Relaxed point defects in Ti4GeSi7 (I212121)

Each is one defect in a periodic cell, named by the atoms that it adds and removes. Nearby atoms may have rearranged, and its site needn't be the most stable one. Unless it was free, the lattice is the bulk crystal's, which may come from another functional.

One interstitial H atom (Ge4HSi28Ti16), relaxed in r2SCAN with the lattice free:
49
Lattice="-8.2994 0.0015 -0.0038 -16.5973 -8.5607 -0.0026 0.0045 -0.0056 9.6165" pbc="T T T"
Si -24.158 -8.556 0.01
Ti -14.522 -4.28 0.003
Si -9.061 -4.289 0.005
Si -17.95 -6.43 1.194
Si -15.256 -6.441 1.164
Ti -12.456 -6.424 1.194
Si -11.09 -2.175 1.161
Ti -8.304 -2.128 1.191
Si -5.507 -2.102 1.165
Si -15.974 -4.267 2.311
Si -17.289 -8.56 2.399
Ge -13.121 -4.255 2.377
Ti -10.358 -4.279 2.402
Ti -6.225 -0.006 2.405
Ge -3.424 -0.013 2.399
H -15.058 -5.387 3.425
Si -13.643 -6.508 3.643
Si -19.356 -6.388 3.632
Ti -16.593 -6.419 3.596
Si -6.954 -2.171 3.587
Ti -12.44 -2.145 3.621
Si -9.639 -2.131 3.597
Ti -14.51 -4.315 4.805
Si -11.693 -4.27 4.839
Si -9.057 -4.268 4.795
Si -7.545 -0.016 4.774
Ti -2.071 -0.005 4.809
Si -4.898 -0.048 4.861
Si -15.246 -6.472 6.008
Ti -20.744 -6.43 6.002
Si -17.949 -6.4 5.984
Si -5.491 -2.167 6.022
Si -11.096 -2.136 6.017
Ti -8.293 -2.145 5.989
Ge -15.879 -4.283 7.211
Si -13.134 -4.295 7.216
Ti -10.375 -4.289 7.209
Ti -6.215 -0.017 7.213
Si -3.452 -0.011 7.212
Ge -0.711 -0.009 7.211
Si -19.399 -6.439 8.402
Ti -16.593 -6.429 8.423
Si -13.789 -6.425 8.405
Ti -12.444 -2.15 8.405
Si -9.651 -2.174 8.432
Si -6.936 -2.123 8.441
Si -21.482 -8.556 9.581
Si -11.699 -4.303 9.58
Ti -2.071 -0.014 9.614

One interstitial C atom (CGe6Si42Ti24), relaxed in r2SCAN with the lattice free:
73
Lattice="-0.0024 -8.6207 0.0018 -12.381 12.9286 -4.7887 -24.7564 25.8593 -19.1634" pbc="T T T"
Si -34.376 28.062 -22.801
Ge -32.305 30.173 -21.57
Ge -33.73 34.53 -21.58
Ti -28.901 23.711 -20.373
Si -30.22 28.028 -20.396
Si -31.684 32.359 -20.346
Si -28.176 21.541 -19.198
Si -29.621 25.87 -19.207
Ti -26.828 25.854 -19.167
Si -25.527 21.54 -19.133
Si -26.103 19.386 -17.956
Si -23.436 19.407 -17.962
Si -27.568 23.672 -18.001
Ti -24.77 23.709 -17.969
Ti -28.888 28.016 -17.981
Ti -22.702 17.235 -16.752
Ti -26.849 21.546 -16.773
Si -24.091 21.544 -16.78
Si -25.464 25.858 -16.769
Ti -24.76 19.386 -15.566
Si -21.994 19.446 -15.627
Si -26.111 23.708 -15.585
Si -23.45 23.682 -15.583
Ti -20.648 15.119 -15.493
Si -19.945 12.911 -14.383
Si -23.994 17.208 -14.4
Ti -18.655 17.228 -14.352
Si -21.418 17.411 -14.404
Ti -22.721 21.517 -14.387
Si -19.114 14.877 -13.294
Si -17.861 10.805 -13.226
C -20.643 16.027 -13.175
Ti -20.647 19.467 -13.175
Si -22.161 14.866 -13.056
Ti -18.577 12.902 -11.968
Ge -15.792 12.925 -11.978
Ge -17.279 17.228 -11.987
Si -19.941 17.422 -11.913
Si -21.307 21.525 -11.938
Ti -16.533 10.769 -10.776
Si -17.851 15.038 -10.752
Si -15.173 15.116 -10.749
Si -19.299 19.467 -10.711
Si -15.783 8.631 -9.557
Si -13.146 8.627 -9.62
Ti -14.448 12.932 -9.582
Ti -18.596 17.229 -9.602
Si -17.251 12.912 -9.545
Si -11.051 6.428 -8.402
Si -13.729 6.497 -8.413
Si -15.189 10.782 -8.383
Ti -12.4 10.774 -8.407
Ti -16.521 15.089 -8.381
Ti -10.256 4.287 -7.217
Ti -14.472 8.618 -7.189
Ge -11.7 8.612 -7.177
Ge -13.083 12.932 -7.188
Ti -8.265 2.189 -6.048
Ti -12.394 6.469 -5.969
Si -9.601 6.477 -5.991
Si -13.74 10.742 -5.963
Si -11.064 10.814 -5.941
Si -7.539 0.032 -4.807
Si -11.652 4.327 -4.764
Si -9.015 4.331 -4.815
Ti -10.343 8.632 -4.786
Si -5.477 -2.159 -3.589
Si -6.917 2.137 -3.619
Ti -8.269 6.48 -3.611
Ti -6.193 0.006 -2.406
Si -3.434 0.003 -2.404
Si -4.841 4.318 -2.394
Si -2.806 2.148 -1.208

One interstitial N atom (Ge6NSi42Ti24), relaxed in r2SCAN with the lattice free:
73
Lattice="0 -8.6234 0 -12.4072 12.9351 -4.776 -24.7903 25.8703 -19.1658" pbc="T T T"
Si -34.386 28.079 -22.747
Ge -32.352 30.207 -21.566
Ge -33.777 34.508 -21.539
Ti -28.938 23.72 -20.378
Si -30.268 28.042 -20.371
Si -31.723 32.38 -20.342
Si -28.202 21.553 -19.198
Si -29.664 25.889 -19.199
Ti -26.862 25.861 -19.162
Ti -31.012 30.195 -19.164
Si -25.586 21.564 -19.141
Si -26.147 19.415 -17.958
Si -27.592 23.683 -17.994
Ti -24.802 23.701 -17.957
Ti -28.937 28.029 -17.976
Si -23.654 19.224 -17.823
Ti -22.735 17.198 -16.751
Ti -26.884 21.563 -16.757
Si -25.51 25.856 -16.752
Si -24.128 21.571 -16.728
Ti -20.656 15.1 -15.575
Ti -24.816 19.41 -15.55
Si -22.028 19.366 -15.559
Si -26.15 23.718 -15.563
Si -23.469 23.698 -15.555
Si -19.905 12.952 -14.366
Si -24.058 17.235 -14.391
Si -21.412 17.235 -14.355
Ti -22.735 21.54 -14.373
Si -17.872 10.819 -13.225
Si -22.002 15.074 -13.191
Si -19.321 15.094 -13.183
Ti -20.655 19.41 -13.196
Ti -18.586 12.94 -11.989
Ge -15.81 12.94 -11.987
Si -19.96 17.232 -11.994
Ge -17.253 17.252 -11.983
Si -21.343 21.571 -12.018
Ti -16.534 10.782 -10.77
Si -17.879 15.06 -10.752
Si -19.323 19.415 -10.788
Si -15.191 15.131 -10.745
Si -13.158 8.64 -9.604
Ti -14.458 12.948 -9.581
Ti -18.608 17.237 -9.584
Si -15.806 8.642 -9.546
Si -17.269 12.929 -9.548
Si -11.035 6.431 -8.411
Si -13.748 6.51 -8.404
Si -15.203 10.796 -8.375
Ti -12.407 10.788 -8.395
Ti -16.533 15.097 -8.368
Ti -10.328 4.262 -7.219
Ti -14.49 8.626 -7.179
Ge -11.693 8.637 -7.207
Ge -13.118 12.96 -7.18
Si -9.409 6.289 -6.147
Ti -8.262 2.142 -6.012
Si -13.775 10.754 -5.964
Si -11.084 10.833 -5.999
Ti -12.315 6.474 -5.916
Si -7.477 0.005 -4.829
Si -11.673 4.236 -4.756
Si -9.007 4.236 -4.824
N -10.34 6.872 -4.79
Ti -10.34 8.76 -4.79
Ti -8.365 6.474 -3.664
Si -5.486 -2.16 -3.606
Si -6.905 2.13 -3.616
Ti -6.19 0.002 -2.401
Si -3.432 0.003 -2.398
Si -4.841 4.315 -2.406
Si -2.787 2.152 -1.198

One interstitial F atom (FGe6Si42Ti24), relaxed in r2SCAN with the lattice free:
73
Lattice="-0.0035 -8.5728 0.0024 -12.4919 -12.863 -4.8006 -24.9589 -25.7233 -19.2734" pbc="T T T"
Si -34.677 -40.676 -22.926
Ge -33.991 -42.807 -21.718
Ge -32.542 -38.588 -21.679
Ti -29.129 -36.424 -20.454
Si -30.501 -32.126 -20.458
Si -31.885 -36.389 -20.44
Si -29.882 -34.267 -19.281
Si -28.401 -30.004 -19.264
Ti -27.068 -34.276 -19.24
Si -25.724 -29.999 -19.184
Si -27.767 -36.456 -18.068
Ti -29.152 -32.139 -18.054
Si -23.602 -32.128 -18.063
Si -26.363 -32.157 -17.99
Ti -24.968 -27.846 -18.049
Si -25.681 -34.292 -16.853
Si -24.27 -30.001 -16.862
Ti -22.879 -25.716 -16.871
Ti -27.048 -29.992 -16.824
Si -21.962 -23.546 -15.835
Ti -24.979 -32.144 -15.663
Si -23.6 -27.877 -15.677
Si -26.316 -27.859 -15.634
Ti -20.815 -27.842 -15.64
Si -24.319 -25.811 -14.574
Ti -22.864 -29.994 -14.464
Si -21.512 -25.716 -14.42
Ti -18.724 -25.693 -14.436
Si -20.047 -21.396 -14.429
Si -23.217 -32.393 -13.852
Si -17.981 -23.525 -13.265
Si -22.179 -27.844 -13.232
Si -19.478 -27.839 -13.228
Ti -20.74 -23.562 -13.234
Si -21.58 -30.01 -12.052
Si -20.088 -25.719 -12.004
Ge -17.358 -25.7 -12.025
Ti -18.734 -21.415 -12.041
Ge -15.936 -21.426 -12.034
Si -19.395 -23.576 -10.821
Ti -16.626 -23.568 -10.794
Si -18.016 -19.313 -10.8
Si -15.326 -19.251 -10.811
Ti -18.709 -25.722 -9.601
Si -17.385 -21.44 -9.59
Ti -14.561 -21.421 -9.611
Si -15.89 -17.135 -9.578
Si -13.174 -17.139 -9.623
Si -14.044 -19.214 -8.503
Si -15.301 -23.572 -8.382
Ti -16.708 -19.271 -8.402
Ti -12.501 -14.959 -8.43
F -11.545 -19.687 -7.525
Ge -13.394 -21.49 -7.157
Ti -14.559 -17.154 -7.18
Ge -11.767 -17.034 -7.168
Ti -10.367 -12.855 -7.196
Ti -8.341 -14.994 -6.023
Si -11.141 -14.943 -5.976
Ti -12.614 -19.253 -5.899
Si -13.863 -15.045 -5.924
Si -9.414 -10.686 -5.946
Si -7.559 -8.558 -4.86
Ti -10.41 -17.141 -4.822
Si -11.75 -12.83 -4.761
Si -9.082 -12.847 -4.803
Si -6.98 -15.023 -3.645
Ti -8.27 -10.696 -3.626
Si -5.484 -10.708 -3.597
Si -4.85 -12.84 -2.382
Ti -6.232 -8.553 -2.405
Si -3.506 -8.546 -2.392
Si -2.884 -6.414 -1.177

One interstitial B atom (BGe6Si42Ti24), relaxed in r2SCAN with the lattice free:
73
Lattice="0.0029 -8.5934 0.0007 -12.4074 -12.8854 -4.788 -24.8019 -25.7701 -19.1872" pbc="T T T"
Si -34.428 -40.861 -22.709
Ge -33.77 -43.011 -21.563
Ge -32.352 -38.664 -21.577
Si -31.722 -36.489 -20.363
Ti -28.935 -36.511 -20.395
Si -30.257 -32.216 -20.413
Ti -30.985 -38.657 -19.207
Ti -26.871 -34.364 -19.19
Si -29.671 -34.347 -19.227
Si -28.186 -30.076 -19.223
Si -25.546 -30.072 -19.156
Si -27.586 -36.541 -18.019
Ti -28.934 -32.212 -18.005
Si -26.146 -32.219 -17.976
Si -23.474 -32.193 -17.974
Ti -24.801 -27.915 -17.982
Si -25.51 -34.362 -16.778
Ti -26.872 -30.063 -16.785
Si -24.114 -30.063 -16.778
Ti -22.758 -25.772 -16.773
Ti -24.799 -32.216 -15.583
Si -26.141 -27.909 -15.589
Si -23.479 -27.937 -15.58
Ti -20.666 -27.942 -15.579
Si -22.017 -23.664 -15.548
Ti -22.736 -30.079 -14.384
Si -24.069 -25.784 -14.405
Si -21.424 -25.792 -14.385
Si -19.945 -21.515 -14.382
Si -19.28 -28.006 -13.292
Si -22.007 -27.912 -13.193
Si -17.867 -23.583 -13.233
Ti -20.671 -23.648 -13.139
Si -19.868 -25.95 -12.246
Si -21.335 -30.026 -12.003
Ge -17.245 -25.766 -11.996
Ti -18.593 -21.456 -12.007
Ge -15.81 -21.472 -11.998
Ti -16.521 -23.624 -10.781
Si -17.881 -19.352 -10.759
Si -15.187 -19.296 -10.764
Si -19.152 -23.462 -10.701
Si -17.267 -21.485 -9.556
Ti -14.463 -21.472 -9.593
Si -15.794 -17.168 -9.563
Si -13.146 -17.17 -9.624
Si -15.195 -23.617 -8.385
Si -11.064 -19.366 -8.435
Ti -16.538 -19.328 -8.393
Si -13.746 -19.295 -8.423
Ti -12.397 -15.03 -8.407
Ge -13.103 -21.475 -7.193
Ti -14.477 -17.179 -7.194
Ge -11.693 -17.171 -7.202
Ti -10.266 -12.867 -7.167
Si -9.757 -10.567 -6.087
Ti -12.409 -19.322 -5.972
Si -13.751 -15.063 -5.963
Si -11.059 -14.99 -5.961
Ti -8.266 -15.009 -5.997
B -8.246 -11.935 -5.993
Ti -10.346 -17.157 -4.781
Si -11.702 -12.855 -4.753
Ti -6.245 -12.878 -4.829
Si -7.557 -8.558 -4.817
Si -9.21 -13.029 -4.62
Ti -8.267 -10.766 -3.672
Si -6.915 -15.053 -3.616
Si -5.451 -10.75 -3.583
Si -4.821 -12.891 -2.414
Ti -6.192 -8.598 -2.404
Si -3.428 -8.592 -2.405
Si -2.794 -6.449 -1.212

One interstitial O atom (Ge6OSi42Ti24), relaxed in r2SCAN with the lattice free:
73
Lattice="-0.0031 -8.5766 -0.0055 -12.4588 12.8636 4.8179 -24.9353 25.721 -0.0292" pbc="T T T"
Si -7.569 0.019 0.01
Si -9.06 4.29 0.025
Ti -6.241 4.301 0
Si -15.859 8.551 -0.009
Ti -10.393 8.573 0.002
Si -17.37 12.838 -0.01
Ti -18.684 17.136 -0.014
Si -24.168 17.161 0.038
Ti -22.834 21.436 -0.023
Si -0.733 -4.284 0.056
Si -14.091 6.595 0.703
Si -10.931 6.365 1.081
Si -22.136 15.04 1.149
Si -27.701 23.553 1.114
Si -5.487 -2.111 1.154
Ti -4.199 2.141 1.186
Si -9.656 2.154 1.22
Si -6.98 2.153 1.205
Ti -8.246 6.427 1.2
Si -17.936 10.706 1.188
Si -15.251 10.705 1.184
Ti -12.448 10.689 1.177
Si -19.43 14.968 1.151
Ti -16.673 15 1.18
Si -26.306 19.29 1.178
Si -23.535 19.322 1.245
Ti -20.752 19.294 1.171
Ti -24.917 23.587 1.184
O -13.387 6.907 2.158
Ge -28.378 25.691 2.335
Ti -6.234 -0.002 2.394
Ti -10.395 4.315 2.416
Si -7.611 4.286 2.415
Ti -14.525 8.557 2.429
Si -8.942 8.568 2.408
Ge -11.535 8.661 2.432
Ge -13.188 12.787 2.423
Ti -18.679 12.857 2.378
Si -15.848 12.87 2.359
Ge -20.052 17.146 2.393
Ti -22.85 17.151 2.396
Si -17.322 17.16 2.403
Ti -27.009 21.449 2.362
Ge -21.472 21.444 2.391
Si -24.222 21.455 2.381
Si -25.618 25.736 2.37
Ge -29.812 30.029 2.37
Si -26.28 23.61 3.55
Si -27.862 27.87 3.462
Si -9.582 6.438 3.612
Ti -16.589 10.723 3.591
Si -13.783 10.683 3.64
Ti -20.786 15.011 3.627
Si -18.032 15.019 3.596
Ti -24.918 19.301 3.563
Si -22.08 19.271 3.614
Si -19.397 19.329 3.624
Ti -29.06 23.571 3.601
Si -23.577 23.585 3.592
Si -30.467 27.832 3.602
Ti -33.232 27.869 3.587
Si -31.859 32.143 3.588
Ti -12.39 6.438 3.69
Si -11.1 10.792 3.684
Si -15.533 14.972 3.674
Si -25.599 21.526 4.647
Si -15.834 8.572 4.802
Si -17.359 12.865 4.758
Ti -14.522 12.879 4.792
Si -24.23 17.146 4.795
Si -32.481 25.71 4.759
Ti -27.02 25.718 4.775
Si -33.96 30.025 4.774

One interstitial Fe atom (FeGe6Si42Ti24), relaxed in r2SCAN with the lattice free:
73
Lattice="-0.009 -8.5982 -0.0088 -12.4747 12.8893 4.8176 -24.969 25.7687 -0.0238" pbc="T T T"
Si -0.785 -4.33 0.008
Si -15.897 8.583 -0.009
Si -17.244 12.841 0.007
Si -24.24 17.162 -0.02
Ti -18.697 17.155 -0.018
Si -19.684 13.091 0.18
Si -9.751 2.21 1.041
Ti -20.751 19.368 1.04
Si -11.128 6.392 1.138
Si -13.837 6.459 1.134
Ti -12.489 10.727 1.14
Si -22.155 15.037 1.122
Si -27.767 23.575 1.12
Si -5.506 -2.132 1.159
Si -6.971 2.141 1.183
Ti -4.173 2.128 1.181
Ti -8.326 6.44 1.198
Si -17.961 10.713 1.171
Si -15.276 10.731 1.174
Ti -16.621 15.034 1.193
Si -26.321 19.3 1.169
Si -23.648 19.31 1.166
Ti -24.965 23.6 1.154
Si -19.423 15.109 1.275
Si -9.078 8.79 1.999
Ti -10.42 4.238 2.35
Si -7.665 4.243 2.389
Ti -14.572 8.571 2.376
Ge -11.809 8.56 2.359
Ti -18.66 12.88 2.428
Si -15.904 12.875 2.384
Ge -13.186 12.87 2.375
Ti -22.89 17.163 2.354
Si -17.317 17.183 2.391
Ge -20.108 17.251 2.392
Ge -21.505 21.45 2.395
Ti -27.048 21.459 2.364
Si -24.289 21.463 2.366
Ti -31.193 25.764 2.373
Ge -28.374 25.758 2.362
Si -25.659 25.754 2.365
Ge -29.823 30.052 2.367
Si -23.627 23.616 3.536
Si -31.791 32.057 3.462
Si -9.887 6.256 3.616
Ti -12.528 6.422 3.604
Ti -16.631 10.729 3.582
Si -13.824 10.688 3.608
Si -11.106 10.753 3.61
Si -15.285 15.013 3.592
Ti -20.796 15.055 3.578
Si -17.953 15.056 3.591
Ti -24.962 19.31 3.558
Si -22.203 19.282 3.601
Si -19.385 19.365 3.643
Ti -29.089 23.601 3.577
Si -26.303 23.612 3.553
Ti -33.262 27.849 3.562
Si -30.492 27.875 3.629
Si -27.743 27.938 3.612
Fe -33.37 33.555 3.681
Si -24.219 17.158 4.728
Si -25.714 21.47 4.742
Ti -22.91 21.465 4.724
Si -33.985 30.006 4.737
Ti -35.379 34.342 4.743
Si -15.89 8.563 4.764
Si -20.016 12.893 4.765
Si -17.344 12.89 4.767
Ti -14.533 12.866 4.794
Si -21.512 17.191 4.796
Ti -18.712 17.184 4.787
Ti -27.007 25.764 4.779

One interstitial He atom (Ge6HeSi42Ti24), relaxed in r2SCAN with the lattice free:
73
Lattice="-0.0012 -8.5644 -0.0031 -12.4812 12.843 -4.8156 -24.9615 25.6825 -19.274" pbc="T T T"
Si -34.655 27.872 -22.911
Ti -31.213 25.692 -21.683
Ge -32.568 29.976 -21.672
Ge -34.017 34.272 -21.68
Ti -29.127 23.555 -20.471
Si -30.509 27.844 -20.479
Si -31.929 32.153 -20.435
Si -28.394 21.4 -19.286
Si -29.879 25.711 -19.303
Ti -27.07 25.699 -19.273
Si -25.74 21.418 -19.217
Si -23.642 19.294 -18.06
Si -27.765 23.526 -18.092
Ti -24.98 23.545 -18.051
Ti -29.153 27.835 -18.074
Si -26.368 19.27 -18.029
Ti -22.898 17.138 -16.856
Si -24.279 21.412 -16.861
Si -25.685 25.69 -16.857
Ti -27.054 21.425 -16.843
Ti -24.988 19.269 -15.677
Si -23.618 23.546 -15.674
Ti -20.823 15.002 -15.638
Si -22.147 19.258 -15.648
Si -26.31 23.561 -15.65
Si -24.283 17.092 -14.513
Ti -22.888 21.435 -14.456
Si -20.064 12.87 -14.432
Si -21.543 17.134 -14.432
Ti -18.73 17.144 -14.443
Si -23.596 19.217 -13.476
Si -17.997 10.75 -13.29
Si -22.168 15.022 -13.267
Si -19.475 15.007 -13.242
Ti -20.813 19.283 -13.234
Si -21.566 21.489 -12.086
Ti -18.732 12.87 -12.048
Ge -15.94 12.858 -12.043
Si -20.085 17.126 -12.036
Ge -17.347 17.14 -12.04
Si -19.211 19.248 -10.854
Ti -16.604 10.712 -10.812
Si -18.015 14.964 -10.799
Si -15.309 15.028 -10.8
Si -13.23 8.579 -9.66
Si -15.903 8.581 -9.586
Si -17.382 12.833 -9.592
Ti -14.576 12.854 -9.631
Si -13.88 6.466 -8.472
Si -15.284 10.712 -8.406
Ti -12.485 10.699 -8.434
Ti -16.671 14.998 -8.42
Ti -10.365 4.319 -7.221
Ge -11.77 8.519 -7.215
Ti -14.578 8.56 -7.205
Ge -13.208 12.85 -7.233
He -11.003 6.016 -6.287
Ti -8.339 2.17 -6.021
Ti -12.674 6.443 -5.952
Si -9.041 6.58 -5.969
Si -13.847 10.683 -5.982
Si -11.143 10.75 -5.992
Si -7.553 0.037 -4.834
Si -9.144 4.315 -4.83
Ti -6.232 4.276 -4.796
Ti -10.383 8.589 -4.819
Si -11.796 4.271 -4.724
Si -5.496 -2.141 -3.585
Si -6.99 2.132 -3.623
Ti -8.309 6.444 -3.596
Si -3.482 0.009 -2.412
Si -4.864 4.291 -2.385
Si -2.901 2.141 -1.21
